Relaxed structures from a DFT study of N on O's site in amorphous In-Zn oxide (In:Zn = 2:1)

They can include metastable forms and reference structures, such as a clean host or a free molecule. Learned potentials proposed many of the starting structures, and made any amorphous part.

A periodic cell (In48NO95Zn24, charge -1), relaxed in HSE06:
168
Lattice="13.0123 0 0 0 13.0123 0 0 0 13.0123" pbc="T T T"
O 3.71 1.387 0.629
Zn 5.723 5.413 0.551
O 10.798 6.579 0.636
In 2.968 12.356 0.627
In 9.194 2.807 0.894
O 2.741 7.932 0.923
In 4.236 9.36 0.875
O 7.755 11.059 0.965
O 0.942 5.583 1.078
O 7.269 6.479 1.072
Zn 9.703 11.01 1.192
Zn 1.225 9.287 1.358
O 0.158 12.118 1.415
Zn 7.191 12.983 1.401
O 0.887 2.325 1.453
In 7.509 8.874 1.534
In 12.152 1.023 1.573
O 4.016 5.57 1.6
O 11.159 2.913 1.68
O 2.771 10.553 1.777
In 12.945 4.077 2.205
O 10.44 12.675 2.159
O 8.178 1.354 2.286
O 10.786 9.799 2.307
O 5.58 2.963 2.438
In 11.162 7.515 2.401
O 5.523 12.481 2.352
O 8.581 4.054 2.452
O 0.322 7.978 2.515
O 5.525 8.992 2.543
In 2.179 6.719 2.609
O 2.684 0.099 2.73
In 4.507 1.216 2.675
O 8.905 7.828 2.853
In 12.024 11.452 2.996
In 7.937 5.954 3.078
O 11.597 5.414 3.247
Zn 7.287 2.737 3.327
Zn 10.345 3.906 3.412
In 4.47 4.441 3.366
Zn 5.824 10.876 3.365
Zn 9.424 0.608 3.62
O 12.584 0.601 3.729
O 7.658 10.215 3.726
In 2.692 11.327 3.803
In 1.535 1.474 3.874
O 0.472 3.267 4.044
O 2.666 5.275 4.037
N 6.02 5.869 3.969
Zn 5.332 7.731 3.952
O 0.774 10.575 3.968
In 9.674 9.495 4.119
O 3.594 2.362 4.244
O 2.57 7.946 4.302
O 11.236 8.065 4.47
O 10.161 2.307 4.577
In 0.454 8.414 4.591
O 4.387 10.73 4.712
O 9.13 5.45 4.8
O 11.193 11.043 4.862
O 7.062 2.676 5.234
Zn 1.027 4.614 5.199
O 8.594 12.66 5.171
Zn 11.865 1.626 5.338
O 1.758 12.99 5.437
In 11.044 6.227 5.492
Zn 7.507 10.911 5.509
O 0.154 6.495 5.623
In 3.2 6.55 5.789
In 0.1 11.57 5.786
O 5.523 0.197 5.867
In 4.855 2.264 5.98
In 9.021 3.655 5.98
In 6.359 5.621 6.039
O 5.113 7.474 5.977
O 9.087 9.845 6.088
O 4.659 4.413 6.335
O 0.523 9.458 6.375
In 7.453 0.849 6.529
O 10.944 4.415 6.49
Zn 4.85 11.515 6.451
In 10.029 11.803 6.537
O 0.163 2.347 6.698
O 2.025 5.077 6.746
O 11.759 12.992 6.746
O 6.596 10.521 7.178
O 7.687 4.773 7.329
In 1.511 0.84 7.392
O 8.853 2.2 7.403
Zn 0.852 6.537 7.497
O 10.818 7.458 7.451
Zn 12.075 8.977 7.54
O 3.232 2.033 7.597
O 2.605 7.644 7.557
In 5.596 8.701 7.615
Zn 3.26 4.032 7.745
O 7.442 7.536 7.679
In 9.175 8.691 7.75
O 1.05 11.633 7.707
O 5.955 1.954 7.787
In 2.05 9.727 7.833
O 4.069 10.286 7.791
In 12.077 3.57 7.914
O 8.563 12.57 7.938
O 11.043 10.526 7.976
Zn 7.208 3.186 8.507
O 0.039 5.209 8.751
In 12.174 12.061 8.788
O 0.237 8.044 8.853
Zn 9.466 1.343 8.988
In 4.574 1.096 9.094
In 7.872 6.024 9.097
In 7.459 11.239 9.12
O 0.449 0.759 9.238
O 5.091 7.572 9.29
O 3.143 5.008 9.447
O 3.171 12.579 9.351
O 9.852 5.635 9.539
In 11.595 6.717 9.506
O 8.763 9.593 9.525
O 11.037 2.923 9.598
In 3.104 7.208 9.568
O 5.869 12.559 9.712
O 10.741 0.193 9.919
O 6.575 4.548 9.863
O 2.553 9.384 9.927
O 7.937 2.11 10.039
In 4.182 10.903 9.994
O 6.018 9.985 10.369
Zn 1.615 12.63 10.379
In 1.185 4.767 10.549
O 0.153 11.183 10.459
In 12.234 1.629 10.686
O 4.459 2.267 10.758
Zn 10.487 4.343 10.848
In 4.684 4.358 10.847
O 11.466 8.334 10.839
In 0.545 8.982 10.779
Zn 7.124 0.656 10.95
O 7.832 6.985 10.966
O 1.719 6.846 11.137
In 6.051 7.942 11.128
O 8.14 11.846 11.096
O 0.736 2.859 11.207
O 12.196 5.363 11.23
Zn 7.611 3.554 11.347
In 9.797 9.439 11.302
In 9.842 12.881 11.809
O 4.761 6.356 11.863
O 2.796 4.21 12.073
O 1.63 0.097 12.242
In 6.422 11.146 12.245
O 9.156 4.376 12.296
O 10.632 11.043 12.41
O 4.191 11.057 12.391
O 11.782 0.629 12.463
O 8.832 1.472 12.469
O 6.029 3.749 12.532
In 12.749 11.613 12.493
Zn 5.244 1.935 12.579
O 6.259 0.257 12.657
In 2.042 2.296 12.711
In 8.898 6.502 12.729
O 0.517 9.682 12.696
In 2.869 6.122 12.856
Zn 12.451 6.093 12.931
O 6.035 9.053 12.917
O 8.907 8.629 12.953
